Relaxed structures: Os3Mn on amorphous Al2O3

The learned potential PET-MAD made the oxide and the electrode by melting and quenching. DFT then relaxed the atoms toward forces of 0.1 eV/Å.

A periodic stack of oxide and electrode (Al58Mn23O87Os67), relaxed in r2SCAN:
235
Lattice="10.5 0 0 0 10.5 0 0 0 27.2621" pbc="T T T"
O 7.813 8.426 0.062
Al 10.148 3.328 0.405
O 2.095 5.946 0.498
O 7.178 5.702 0.655
Al 0.452 6.342 0.682
O 1.434 3.198 1.053
O 4.343 4.618 1.142
O 4.558 1.706 1.184
O 9.319 1.904 1.213
O 6.784 3.242 1.346
O 6.927 0.205 1.441
O 10.076 4.916 1.364
O 2.638 9.561 1.352
Al 5.14 10.399 1.492
Al 10.161 0.345 1.577
Al 7.634 1.764 1.746
Al 7.513 8.999 1.761
Al 5.11 3.199 1.938
Al 3.024 5.541 1.886
O 0.459 7.662 1.918
O 5.729 8.624 1.941
O 1.067 1.027 2.305
Al 7.196 5.881 2.423
Al 2.013 8.324 2.415
O 9.189 9.599 2.42
O 3.299 7.163 2.641
O 8.021 7.439 2.656
Al 1.54 2.837 2.789
Al 2.604 0.323 2.907
Al 9.789 4.699 3.106
O 4.373 0.01 3.154
Al 4.94 7.642 3.181
Al 9.649 7.885 3.2
O 2.311 4.643 3.263
O 8.067 4.604 3.299
O 5.688 6.046 3.33
O 7.655 1.863 3.465
O 5.483 3.42 3.637
O 2.726 1.946 3.736
O 0.085 3.268 3.769
O 1.748 9.444 3.802
O 10.152 6.189 3.851
Al 7.278 3.404 4.387
Al 5.03 4.782 4.728
O 4.992 8.506 4.717
Al 5.072 10.294 4.807
O 9.881 0.58 4.944
Al 8.11 0.945 4.91
Al 2.501 5.125 5.032
O 10.044 8.293 4.958
O 6.697 0.093 5.249
O 3.913 6.186 5.217
Al 0.54 9.725 5.167
Al 10.256 2.329 5.293
Al 2.981 2.18 5.469
O 3.593 3.81 5.522
O 8.528 2.627 5.573
O 6.516 4.493 5.619
Al 10.191 6.586 5.577
O 3.84 0.662 5.837
O 1.2 5.75 6.003
O 1.303 2.292 6.121
Al 4.615 7.542 6.154
O 8.822 5.884 6.382
O 1.368 9.909 6.646
Al 7.154 5.432 6.98
O 5.944 6.778 7.003
O 3.887 8.729 7.16
Al 3.002 10.223 7.191
Os 1.565 5.407 8.109
Os 1.208 1.689 8.243
Os 9.431 5.724 8.38
Os 5.324 6.641 8.986
Os 7.134 4.431 9.302
Os 9.761 3.401 9.391
Mn 7.836 7.187 9.359
Os 1.149 9.653 9.358
Os 3.312 1.047 9.489
Os 2.219 3.487 9.521
Os 3.783 8.843 9.473
Os 8.424 9.745 9.607
Os 10.268 7.692 9.709
Os 5.243 2.6 9.835
Os 2.886 6.547 9.797
Os 5.802 0.154 9.859
Os 7.73 1.907 9.881
Os 10.244 1.045 10.142
Mn 6.184 8.455 10.243
Os 0.655 5.383 10.479
Os 4.533 4.771 10.569
Os 8.769 5.256 11.02
Os 6.471 6.183 11.218
Mn 8.4 8.097 11.371
Mn 0.857 2.898 11.502
Os 2.163 8.492 11.521
Os 2.161 0.518 11.618
Mn 10.357 9.473 11.556
Mn 4.491 9.564 11.683
Mn 3.436 2.694 11.757
Mn 7.685 10.354 11.776
Os 8.88 2.763 11.924
Os 5.981 1.537 12.039
Os 2.454 4.983 12.081
Mn 10.434 7.152 12.087
Mn 6.458 3.867 12.183
Os 4.117 6.95 12.373
Mn 10.302 0.858 12.781
Os 6.317 8.29 12.895
Os 10.435 4.797 13.071
Os 8.347 6.507 13.225
Os 4.079 0.996 13.576
Os 8.756 9.18 13.638
Os 1.793 2.011 13.685
Mn 1.846 6.838 13.678
Os 4.21 3.863 13.821
Os 0.934 9.189 13.848
Os 8.121 1.271 13.879
Os 6.005 5.722 13.873
Os 3.621 8.913 13.969
Os 8.011 3.994 14.104
Mn 6.239 10.302 14.118
Mn 10.135 2.685 14.486
Os 1.879 4.448 14.69
Os 6.051 2.427 14.86
Os 3.814 6.4 14.977
Os 10.07 7.219 14.991
Os 9.936 0.262 15.356
Os 5.718 8.18 15.519
Os 2.173 0.155 15.617
Os 9.944 4.743 15.743
Os 7.707 6.29 15.742
Mn 4.685 10.485 15.825
Os 3.346 2.511 15.908
Mn 0.87 2.305 16.238
Mn 8.46 2.703 16.206
Mn 1.609 6.526 16.205
Os 7.321 0.526 16.26
Os 5.521 4.649 16.389
Mn 0.653 8.702 16.543
Os 3.212 8.421 16.584
Os 8.36 8.631 16.597
Mn 5.877 2.364 17.267
Os 1.823 4.398 17.291
Os 9.904 6.598 17.54
Mn 8.068 4.826 17.559
Os 10.035 0.895 17.777
Os 3.764 6.107 17.847
Os 6.296 6.825 17.785
Os 5.841 9.404 17.795
Os 3.897 0.734 17.955
Os 10.091 3.565 18.036
Os 1.711 10.138 18.183
Os 3.927 3.304 18.288
Mn 1.682 7.544 18.357
Os 7.856 2.329 18.537
Os 10.013 8.952 18.719
Mn 4.129 8.229 18.772
Os 7.84 10.352 18.799
Os 6.11 4.294 18.871
O 2.883 3.663 20.163
Al 3.036 5.456 20.186
Al 8.948 4.307 20.479
O 7.154 4.902 20.598
O 3.897 8.405 20.585
O 9.667 8.224 20.826
O 7.088 10.078 20.809
Al 5.44 9.184 20.911
O 8.426 2.575 20.999
O 1.776 6.739 21.023
O 0.214 3.517 21.075
O 6.491 7.655 21.169
Al 8.031 8.579 21.272
O 0.965 1.21 21.414
Al 1.935 2.877 21.397
Al 6.015 5.951 21.409
Al 7.397 1.236 21.527
O 4.276 5.609 21.501
Al 0.119 7.024 21.681
Al 9.928 1.952 21.828
O 9.642 5.557 21.778
Al 2.917 7.872 21.894
O 8.866 0.567 22.437
O 6.076 1.783 22.407
O 4.917 9.811 22.444
O 3.034 1.791 22.481
O 1.962 9.181 22.583
Al 1.895 0.446 22.661
O 2.001 4.373 22.701
Al 0.207 4.428 22.788
O 8.022 8.538 23.052
Al 4.59 2.09 23.181
O 6.472 5.856 23.18
Al 3.479 5.2 23.297
O 10.232 2.8 23.366
O 3.413 7.075 23.354
O 4.73 3.826 23.531
O 0.305 7.339 23.525
Al 6.886 7.443 23.857
Al 8.681 10.059 23.88
Al 6.319 4.336 24.117
Al 5.429 10.021 24.06
O 1.059 0.196 24.238
O 7.673 3.213 24.244
Al 1.161 8.842 24.202
O 10.045 4.972 24.449
O 7.077 10.496 24.518
O 5.489 8.287 24.571
O 4.642 1.035 24.673
Al 9.703 6.626 24.835
Al 9.473 3.285 24.899
O 9.77 9.085 24.938
Al 7.418 1.632 25.059
O 3.443 5.552 25.124
Al 3.923 7.333 25.112
O 9.147 1.242 25.186
O 7.884 6.864 25.22
O 2.547 8.613 25.534
Al 0.328 0.827 25.756
O 6.017 4.648 25.848
O 0.492 2.705 26.081
O 3.718 3.102 26.335
O 6.484 2.121 26.417
Al 4.786 1.578 26.488
Al 4.332 4.953 26.521
O 10.218 7.109 26.529
O 2.063 0.835 26.561
O 8.806 3.76 26.565
O 4.971 6.854 26.612
Al 9.418 8.729 26.634
Al 6.772 6.986 26.745
Al 2.145 2.578 26.827
Al 2.907 9.814 26.862
Al 7.136 3.982 27.047
O 4.611 10.269 26.978
O 10.296 10.169 27.193

A periodic stack of oxide and electrode (Al58Mn23O87Os67), relaxed in r2SCAN:
235
Lattice="10.5 0 0 0 10.5 0 0 0 27.6428" pbc="T T T"
Al 2.82 6.119 0.195
O 6.136 3.546 0.389
O 8.97 4.876 0.429
Al 5.749 1.841 0.538
O 6.25 6.044 0.458
Al 0.271 0.716 0.553
O 3.446 4.372 0.591
O 3.975 1.526 0.657
Al 3.507 10.283 0.783
O 1.065 6.188 0.948
O 1.674 10.053 0.865
Al 2.799 2.812 1.001
Al 1.083 8.126 1.037
Al 7.289 4.762 1.077
Al 5.692 7.7 1.083
O 9.751 8.439 1.294
O 4.031 6.902 1.456
Al 10.107 5.546 1.642
O 4.903 9.566 1.64
O 10.116 1.416 2.012
O 6.162 1.477 2.224
O 6.697 7.883 2.533
O 2.316 2.634 2.709
O 9.005 6.476 2.709
O 1.906 7.978 2.654
O 8.059 10.069 2.724
Al 6.263 10.188 2.706
O 0.19 4.345 2.784
O 7.299 4.377 2.791
Al 0.521 2.621 2.92
Al 8.608 8.318 2.916
Al 3.285 6.809 3.079
Al 6.502 2.851 3.361
Al 9.116 0.751 3.671
O 2.684 5.26 3.671
Al 8.072 5.582 4.011
O 7.872 2.09 4.13
Al 1.079 8.518 4.085
O 10.203 9.599 4.093
O 4.964 3.271 4.197
Al 3.068 3.519 4.174
Al 6.174 7.754 4.268
O 10.479 1.83 4.363
Al 0.754 5.188 4.387
O 4.31 7.571 4.37
O 5.956 9.651 4.37
O 8.049 7.891 4.635
O 6.463 6.008 4.832
O 0.822 6.939 4.862
O 9.467 5.026 4.958
O 2.249 9.454 4.988
O 1.496 3.747 5.202
O 3.339 1.978 5.531
O 8.714 0.466 5.766
Al 3.484 8.358 5.766
Al 0.561 2.41 5.922
Al 10.204 10.113 5.948
Al 2.749 0.388 5.99
Al 7.973 2.13 5.972
Al 4.909 2.716 5.989
Al 5.952 10.243 6.043
O 6.19 1.494 6.185
O 7.486 3.873 6.24
O 1.048 0.741 6.449
Al 8.278 7.955 6.41
O 4.215 9.899 6.365
Al 6.356 5.233 6.517
O 9.999 8.484 6.62
Al 9.11 4.71 6.718
Al 0.842 7.156 6.748
O 9.609 2.852 6.827
O 4.878 4.257 6.816
O 2.545 7.439 6.829
O 6.857 8.95 6.847
O 8.003 6.267 6.944
O 0.099 5.62 7.255
Os 6.019 8.896 8.828
Mn 9.472 1.826 8.855
Os 6.995 6.308 8.902
Os 4.978 4.37 9.105
Mn 0.288 6.058 9.102
Os 4.998 1.214 9.265
Os 1.05 8.298 9.516
Os 3.509 9.455 9.539
Os 1.626 0.725 9.592
Os 7.478 0.811 9.709
Os 0.542 3.487 9.72
Os 4.632 6.928 9.66
Os 3.018 2.912 9.845
Mn 6.901 3.28 9.805
Os 8.744 4.867 10.141
Os 2.464 5.457 10.11
Os 9.876 10.239 10.101
Os 9.055 7.674 10.225
Mn 6.693 7.702 10.824
Mn 6.3 5.368 11.057
Mn 2.694 7.782 11.129
Os 9.253 2.237 11.17
Os 5.527 9.817 11.171
Os 3.494 0.859 11.327
Os 0.477 6.556 11.535
Os 5.969 1.867 11.622
Mn 1.657 9.719 11.617
Os 4.412 3.895 11.698
Os 7.987 9.802 11.804
Os 1.265 2.386 11.882
Mn 10.169 4.379 12.09
Os 4.228 6.342 12.267
Os 7.687 3.866 12.438
Os 8.357 6.407 12.417
Mn 10.037 8.564 12.443
Os 2.098 4.77 12.68
Os 10.234 0.445 12.835
Mn 3.821 9.09 12.899
Os 6.193 8.079 13.1
Os 7.767 1.316 13.393
Os 1.974 7.595 13.453
Os 2.206 0.567 13.638
Mn 6.234 5.571 13.645
Os 5.175 0.446 13.722
Mn 9.896 2.785 13.793
Os 5.759 3.065 14.026
Mn 1.857 2.91 14.323
Mn 9.368 4.929 14.268
Os 8.522 9.35 14.327
Os 10.149 7.236 14.489
Os 3.811 4.538 14.554
Os 4.26 7.284 14.715
Mn 0.558 9.655 14.934
Os 7.63 7.013 15.003
Os 1.241 5.397 15.13
Os 9.434 0.977 15.427
Os 3.329 9.695 15.421
Os 3.948 1.807 15.496
Os 6.053 9.18 15.462
Os 7.718 3.733 15.598
Os 6.63 1.315 15.816
Os 0.06 3.384 16.114
Os 1.524 1.098 16.194
Os 5.826 5.601 16.218
Os 1.728 7.583 16.381
Mn 9.355 5.598 16.591
Mn 2.511 3.53 16.716
Os 9.552 8.225 16.724
Mn 5.317 3.274 16.805
Mn 3.46 5.636 16.87
Os 4.282 8.077 17.218
Os 7.692 9.958 17.29
Mn 5.03 10.451 17.32
Os 8.58 2.104 17.628
Os 7.317 7.247 17.59
Os 10.311 0.068 17.724
Mn 1.015 5.334 17.652
Os 7.291 4.533 18.04
Os 2.642 9.999 17.958
Os 3.576 1.854 18.105
Mn 6.32 1.646 18.235
Os 0.947 2.539 18.393
Mn 9.645 4.203 18.449
Os 5.204 6.096 18.683
Os 9.466 6.481 18.814
Os 2.605 7.004 18.782
Os 0.513 8.384 18.753
Os 5.939 8.829 18.858
Os 2.964 4.425 19.01
Os 5.211 3.52 19.311
Al 10.094 0.561 20.2
O 3.228 8.19 20.512
O 0.355 2.14 20.565
O 0.391 9.333 20.755
O 1.983 4.94 20.858
O 6.514 6.78 20.929
Al 4.809 7.563 21.09
Al 0.478 5.977 21.247
O 5.89 3.279 21.265
Al 5.966 5.076 21.444
O 8.986 0.17 21.545
Al 1.917 8.815 21.482
O 9.473 7.073 21.662
O 4.411 5.861 21.825
Al 9.435 8.969 21.975
Al 0.565 2.888 22.149
Al 7.791 6.857 22.115
Al 3.16 4.596 22.22
O 1.511 7.236 22.202
O 5.023 8.863 22.344
O 6.731 0.691 22.486
O 2.256 3.022 22.61
O 0.034 4.629 22.628
Al 5.776 2.188 22.766
O 7.799 8.488 22.76
O 2.271 10.023 22.764
O 7.116 5.399 22.875
Al 8.414 1.199 23.112
Al 6.504 9.588 23.137
O 10.256 1.665 23.229
O 4.362 1.06 23.442
O 4.538 3.614 23.377
O 10.295 9.264 23.482
Al 3.966 9.744 23.5
O 7.328 2.764 23.624
O 2.821 5.421 23.838
Al 2.136 7 23.808
Al 0.873 0.19 23.883
Al 3.227 2.304 23.908
Al 7.2 4.373 24.322
Al 10.397 5.142 24.325
O 3.153 8.295 24.477
O 0.561 6.772 24.643
O 8.274 0.333 24.669
O 5.583 9.553 24.664
O 1.835 1.428 24.772
Al 4.096 4.713 24.885
O 8.745 4.945 25.032
Al 10.299 8.385 25.017
O 3.248 3.256 25.526
O 5.839 4.612 25.486
O 1.052 9.593 25.526
O 0.476 4.069 25.707
Al 1.623 2.73 25.942
Al 2.586 8.897 26.036
Al 8.203 1.022 26.235
O 9.125 7.991 26.16
O 3.872 5.853 26.364
Al 5.75 9.763 26.369
Al 9.338 4.104 26.491
O 8.684 2.583 26.647
O 3.975 9.742 26.783
O 6.468 0.831 26.91
Al 5.152 4.888 27.213
O 9.298 0.062 27.341
O 2.181 7.776 27.286
O 6.754 8.721 27.501
Al 8.656 8.869 27.524
O 1.364 2.185 27.637

A periodic stack of oxide and electrode (Al58Mn23O87Os67), relaxed in r2SCAN:
235
Lattice="10.5 0 0 0 10.5 0 0 0 27.6385" pbc="T T T"
Al 5.978 8.98 0.021
O 10.289 7.646 0.127
O 6.989 4.359 0.403
Al 5.274 4.342 0.454
O 7.613 8.488 0.609
O 0.52 1.923 0.659
Al 0.816 3.698 0.801
O 4.476 8.658 0.838
Al 5.902 1.586 0.953
Al 2.604 5.753 1
O 0.667 9.8 1.159
Al 8.073 3.779 1.603
O 2.392 3.961 1.648
O 7.539 2.006 1.745
O 9.832 4.2 1.684
O 1.091 6.425 1.924
Al 0.316 8.086 1.864
Al 0.871 0.82 2.057
O 4.776 1.64 2.333
O 4.994 4.267 2.262
Al 7.663 8.027 2.334
Al 4.534 7.937 2.411
O 3.398 6.625 2.481
O 6.134 7.114 2.5
O 9.246 7.322 2.527
Al 3.528 3.08 2.701
O 2.372 1.253 2.78
Al 8.2 0.826 2.933
Al 9.714 5.606 2.908
O 7.863 4.935 2.984
O 9.983 0.888 3.121
Al 6.117 5.398 3.106
O 7.575 9.628 3.138
Al 3.85 0.446 3.26
Al 1.918 6.679 3.554
O 1.069 8.347 3.591
O 4.297 9.24 3.607
O 0.444 5.629 4.22
O 3.018 3.331 4.431
O 8.049 1.456 4.543
O 5.702 5.536 4.775
O 4.277 0.862 4.897
Al 9.929 0.951 4.973
O 7.642 7.451 5.003
Al 7.689 9.15 4.976
O 2.73 6.318 5.143
Al 0.4 8.926 5.202
O 9.296 9.742 5.245
O 1.016 0.089 5.526
O 10.416 2.592 5.53
Al 4.623 9.597 5.474
Al 4.033 2.462 5.674
Al 1.564 3.251 5.693
O 6.399 10.135 5.735
Al 7.267 5.936 5.754
Al 6.902 1.395 5.866
Al 1.062 6.102 5.885
Al 4.394 6.093 5.939
O 5.732 2.706 6.072
O 8.477 4.747 6.071
O 4.705 7.886 6.167
O 0.489 7.638 6.318
O 2.559 2.096 6.596
Al 9.265 3.381 6.802
O 4.087 4.437 6.816
O 1.172 4.609 6.756
O 3.366 9.84 6.761
Al 1.973 0.441 7.012
O 8.095 1.979 7.017
O 6.147 5.764 7.157
Al 5.794 3.954 7.49
Os 4.161 8.523 8.106
Mn 3.478 4.354 8.624
Os 6.011 10.334 8.838
Mn 1.071 4.715 8.85
Os 7.338 2.438 8.951
Os 6.103 6.695 9.045
Os 8.768 0.311 9.058
Os 10.288 2.765 9.127
Os 9.666 6.194 9.164
Os 0.795 0.423 9.252
Os 3.424 6.571 9.424
Mn 3.668 0.097 9.477
Os 4.969 2.153 9.682
Os 2.368 2.406 9.722
Os 7.707 8.441 9.726
Os 10.41 8.562 9.733
Os 7.761 4.703 9.86
Mn 2.294 8.887 10.131
Os 5.085 4.7 10.429
Os 4.908 8.566 10.514
Mn 6.95 0.524 10.804
Mn 2.329 4.552 10.845
Mn 10.091 4.595 10.898
Os 1.213 6.686 11.014
Os 8.825 2.208 11.125
Mn 9.327 10.159 11.246
Os 2.179 0.511 11.473
Mn 6.59 6.488 11.514
Os 9.113 7.055 11.609
Mn 4.812 0.525 11.729
Mn 6.46 2.79 11.715
Os 3.748 6.452 11.94
Os 3.724 2.74 12.004
Mn 1.052 2.95 12.004
Mn 0.811 8.864 12.092
Os 7.182 8.96 12.111
Mn 8.073 4.701 12.249
Os 3.315 8.994 12.567
Mn 0.066 0.795 12.738
Os 5.341 4.653 13.055
Os 7.919 0.752 13.171
Os 10.483 5.338 13.175
Os 2.458 4.675 13.301
Os 9.381 2.95 13.531
Os 5.621 7.474 13.535
Mn 1.876 7.163 13.595
Os 9.286 8.988 13.563
Mn 5.597 2.073 13.766
Os 3.153 0.869 13.864
Os 5.458 10.1 13.928
Os 8.226 6.525 14.049
Os 1.176 9.576 14.472
Os 7.263 3.875 14.633
Os 1.062 2.822 14.711
Mn 9.81 0.777 14.914
Os 3.897 6.148 14.875
Os 3.7 3.197 14.985
Os 0.075 7.261 15.11
Os 3.584 8.696 15.178
Os 7.111 8.62 15.346
Mn 6.237 6.019 15.499
Os 7.287 0.722 15.566
Os 9.659 4.792 15.636
Os 1.782 5.107 15.859
Mn 9.379 9.345 16.005
Mn 4.461 0.528 16.079
Mn 9.17 2.518 16.15
Os 1.876 0.921 16.204
Os 5.833 2.628 16.432
Os 8.355 6.779 16.715
Os 4.383 4.787 17.039
Os 1.056 8.788 17.046
Mn 7.556 4.311 17.08
Os 0.961 3.068 17.337
Os 3.102 7.068 17.312
Os 5.484 8.532 17.317
Os 0.285 6.319 17.59
Os 10.16 0.597 17.683
Os 3.544 2.487 17.657
Os 3.283 9.639 17.713
Os 7.648 9.82 17.699
Os 7.77 1.824 17.995
Os 6.131 6.293 17.988
Os 5.375 0.694 18.257
Os 2.334 4.904 18.443
Os 9.499 8.427 18.42
Os 9.4 3.626 18.55
Os 1.93 0.889 18.742
Os 5.89 3.496 18.773
Os 8.581 6.012 19.039
O 2.214 5.134 20.523
O 9.419 3.308 20.657
Al 2.399 6.885 20.729
O 5.655 10.377 20.809
O 6.259 3.071 20.859
Al 7.841 3.993 20.889
O 0.942 7.94 20.883
O 7.809 5.791 21.104
O 3.961 7.667 21.088
Al 9.521 7.258 21.158
Al 6.548 1.256 21.332
O 1.357 2.441 21.348
Al 4.466 9.31 21.445
O 2.92 10.296 21.523
O 0.08 0.237 21.594
O 8.603 8.632 21.648
Al 1.304 9.492 21.643
Al 10.108 2.024 21.66
O 8.253 1.15 21.753
Al 2.194 3.949 21.792
O 3.689 2.944 21.914
Al 2.67 1.463 22.09
Al 9.012 10.141 22.25
O 5.183 5.467 22.433
Al 5.298 3.494 22.459
Al 6.918 5.721 22.605
O 2.401 6.589 22.637
O 7.435 3.987 22.831
O 9.976 6.616 22.822
O 5.774 1.689 22.868
Al 4.115 6.896 22.959
O 4.75 8.702 23.227
O 10.081 2.692 23.366
O 1.176 8.998 23.36
Al 1.016 7.229 23.477
O 2.015 4.061 23.588
O 1.931 1.126 23.673
O 7.376 6.746 23.87
O 9.393 10.316 24.003
Al 8.606 3.351 24.111
O 5.005 3.602 24.329
Al 1.201 2.611 24.463
Al 9.239 6.366 24.52
Al 0.712 10.408 24.451
Al 5.856 2.063 24.556
Al 3.419 4.353 24.725
Al 4.929 9.746 24.706
O 3.86 6.135 24.787
O 6.776 9.69 24.916
O 7.608 1.987 24.955
O 9.012 4.733 25.019
O 0.521 6.699 25.077
Al 7.048 7.906 25.093
O 4.675 0.943 25.235
Al 8.259 0.318 25.265
O 0.348 1.488 25.563
O 2.683 3.035 25.724
O 8.676 7.752 25.664
O 3.842 8.858 25.744
O 1.055 9.597 26.027
Al 4.119 7.042 26.352
O 5.878 7.63 26.372
Al 3.642 1.756 26.517
Al 0.859 6.67 26.773
O 9.116 10.37 26.779
Al 2.588 9.287 26.904
Al 0.449 0.526 27.064
Al 9.016 8.625 27.145
O 2.444 7.429 27.215
O 2.7 0.519 27.297
O 1.258 5.066 27.371
O 4.888 2.67 27.497
O 4.149 5.586 27.536
O 6.112 0.194 27.631

A periodic stack of oxide and electrode (Al58Mn23O87Os67), relaxed in r2SCAN:
235
Lattice="10.5 0 0 0 10.5 0 0 0 28.6838" pbc="T T T"
Al 3.618 1.475 0.095
O 7.767 9.863 0.109
Al 9.264 5.504 0.248
O 5.591 7.807 0.306
O 8.703 3.771 0.445
Al 2.079 6.03 0.434
O 4.848 0.142 0.47
Al 6.057 3.484 0.568
Al 4.126 8.896 0.7
Al 9.537 9.816 0.735
O 8.119 6.601 0.801
O 6.964 1.989 0.857
O 0.381 5.499 0.916
Al 6.525 0.277 0.961
O 9.735 1.051 0.965
O 1.023 9.626 1.004
O 2.94 7.424 1.223
Al 1.105 1.288 1.409
Al 6.573 6.733 1.45
O 5.687 5.071 1.478
Al 8.72 2.387 1.619
O 2.946 1.724 1.863
O 2.504 4.939 2
O 0.315 2.813 2.291
O 9.416 9.034 2.341
Al 0.792 4.552 2.412
Al 4.175 5.083 2.495
O 4.019 9.265 2.506
O 6.733 10.054 2.601
Al 0.63 9.319 2.773
Al 3.123 7.803 2.918
O 0.944 0.488 3.11
O 6.922 7.409 3.121
O 7.974 2.463 3.176
Al 7.952 8.927 3.348
Al 3.569 2.294 3.416
O 4.312 6.594 3.395
Al 5.22 10.025 3.636
O 4.505 3.834 3.665
O 1.567 8.128 3.687
O 4.995 1.282 3.786
O 10.402 4.908 3.812
Al 0.587 1.987 3.933
Al 6.721 1.926 4.26
O 2.117 2.792 4.391
Al 5.65 7.216 4.407
O 5.262 8.806 4.836
O 8.793 9.162 4.886
O 7.19 0.589 5.194
O 10.131 1.442 5.266
O 2.072 5.917 5.327
Al 5.059 4.251 5.401
Al 1.331 7.472 5.441
O 6.396 3.129 5.525
Al 10.055 5.186 5.47
O 5.894 5.865 5.501
Al 2.204 4.217 5.702
O 10.163 6.934 5.805
Al 8.741 0.393 5.857
O 8.463 4.796 6.114
O 0.546 3.905 6.363
O 3.728 3.909 6.37
Al 9.074 8.221 6.365
O 1.38 8.901 6.388
Al 10.395 2.332 6.841
Al 7.574 3.38 6.819
Al 7.193 5.91 6.765
O 8.664 2.081 7.122
O 7.746 7.457 7.109
O 9.406 9.808 7.255
O 0.912 1.194 7.643
Al 0.851 9.899 7.686
O 6.69 4.567 7.826
Mn 8.904 10.133 9.234
Os 2.659 9.722 9.678
Os 0.778 1.252 9.787
Os 6.2 4.976 9.762
Os 2.338 7.291 9.904
Os 6.847 0.646 10.074
Os 4.683 6.856 10.103
Mn 8.968 7.221 10.072
Os 8.814 2.081 10.309
Os 0.193 9.161 10.343
Os 5.347 2.705 10.415
Os 0.427 5.827 10.424
Os 3.059 4.598 10.572
Mn 5.619 8.943 10.602
Os 2.933 2.102 10.657
Os 8.634 4.599 10.806
Mn 4.493 0.313 11.094
Os 0.633 3.536 11.292
Os 7.978 9.172 11.364
Os 6.935 6.822 11.666
Mn 3.634 8.64 11.838
Mn 2.001 10.498 11.757
Os 10.228 1.015 12.126
Mn 6.48 4.207 12.051
Mn 4.734 5.524 12.094
Mn 9.486 6.963 12.13
Os 1.622 7.097 12.332
Os 6.288 1.389 12.499
Os 8.528 2.874 12.777
Mn 4.389 3.119 12.816
Os 10.359 9.107 12.891
Os 2.46 4.774 12.997
Os 1.996 2.17 13.148
Os 5.921 9.103 13.125
Mn 8.306 5.295 13.19
Os 3.903 0.458 13.46
Os 8.207 10.498 13.685
Os 4.012 7.151 13.804
Mn 8.14 7.957 13.809
Os 2.237 9.073 13.835
Os 0.104 5.119 13.931
Mn 6.29 5.822 14.053
Os 6.35 3.197 14.417
Os 10.314 2.122 14.497
Mn 4.361 4.69 14.557
Os 0.171 7.477 14.811
Os 6.026 0.571 15.059
Os 4.046 2.357 15.248
Os 8.68 3.985 15.258
Os 10.27 10.148 15.282
Os 1.748 3.542 15.402
Os 2.315 6.039 15.441
Mn 4.25 9.384 15.372
Os 6.043 7.733 15.503
Os 2.026 0.793 15.558
Os 8.357 6.611 15.793
Os 8.235 1.533 16.055
Os 7.783 9.36 16.166
Mn 6.241 5.097 16.275
Os 1.992 8.654 16.322
Os 0.011 5.283 16.578
Os 4.046 7.113 16.839
Os 5.941 2.643 16.965
Mn 10.444 2.79 17.02
Os 3.818 4.428 17.063
Os 9.944 8.458 17.124
Os 4.218 0.621 17.303
Mn 2.302 2.389 17.704
Os 8.178 4.377 17.699
Mn 6.775 0.421 17.818
Mn 5.612 8.977 17.823
Os 1.542 0.054 18.027
Os 6.781 6.709 18.006
Os 9.46 0.41 18.101
Os 1.359 7.061 18.248
Os 1.402 4.51 18.522
Mn 8.068 2.301 18.629
Os 9.334 6.412 18.661
Os 3.28 8.801 18.75
Os 5.706 4.493 18.804
Os 7.964 8.844 18.817
Os 3.558 6.074 19.067
Os 5.481 1.886 19.34
Os 0.485 2.074 19.272
Mn 3.605 3.566 19.544
Os 0.169 8.935 19.465
Os 3.076 1.051 19.741
Os 5.412 7.677 19.847
Mn 7.444 0.407 20.157
Os 5.306 10.071 20.34
Al 10.383 4.494 20.532
O 8.94 5.6 20.59
O 10.482 2.836 21.246
Al 9.745 6.988 21.328
O 3.366 4.172 21.512
O 0.174 8.53 21.482
O 0.638 5.702 21.63
O 8.724 0.493 21.681
O 2.394 1.076 21.74
O 6.394 5.851 22.11
Al 4.779 5.096 22.18
Al 9.212 2.11 22.258
Al 2.757 2.699 22.356
O 8.49 7.836 22.451
Al 3.754 0.138 22.612
O 8.192 3.429 22.62
Al 2.081 5.56 22.618
Al 8.898 9.581 22.749
O 2.833 9.013 22.78
Al 1.174 8.6 22.898
O 3.709 6.304 22.981
Al 6.995 7.177 23.1
Al 7.171 4.602 23.193
O 3.888 1.885 23.455
O 1.989 3.906 23.504
O 5.548 3.963 23.493
O 1.278 6.968 23.596
Al 3.916 7.98 23.816
O 5.739 8.117 23.833
O 10.434 9.513 23.81
O 9.541 1.743 24.031
O 7.662 10.049 23.962
O 7.607 5.955 24.355
O 4.296 10.063 24.379
Al 5.088 2.562 24.532
Al 6.027 9.807 24.625
O 10.05 4.807 24.871
O 6.355 1.399 25.016
Al 0.602 6.189 24.994
Al 8.134 1.075 25.053
Al 10.047 3.077 25.116
Al 2.414 3.807 25.224
O 3.265 8.011 25.511
O 2.083 5.48 25.622
O 9.977 7.465 25.563
Al 10.26 9.295 25.552
O 1.195 2.582 25.785
O 4.09 3.527 25.762
Al 8.559 6.358 25.813
O 8.827 10.224 26.117
O 8.678 2.587 26.197
Al 3.831 9.684 26.236
O 5.623 9.239 26.393
O 1.133 9.995 26.451
O 3.502 0.9 26.734
Al 1.773 1.163 26.736
O 4.879 6.232 26.677
Al 3.028 6.596 26.667
O 7.553 7.572 26.719
O 8.937 5.281 27.169
Al 5.831 7.615 27.161
Al 4.597 4.41 27.286
Al 8.278 9.062 27.335
Al 8.129 3.716 27.401
O 6.426 4.087 27.591
O 1.577 7.123 27.68
O 3.181 9.101 27.894
O 3.14 5.205 27.973
O 9.917 8.8 27.984
Al 1.338 8.851 28.023
O 1.767 1.528 28.442
O 4.477 3.023 28.632
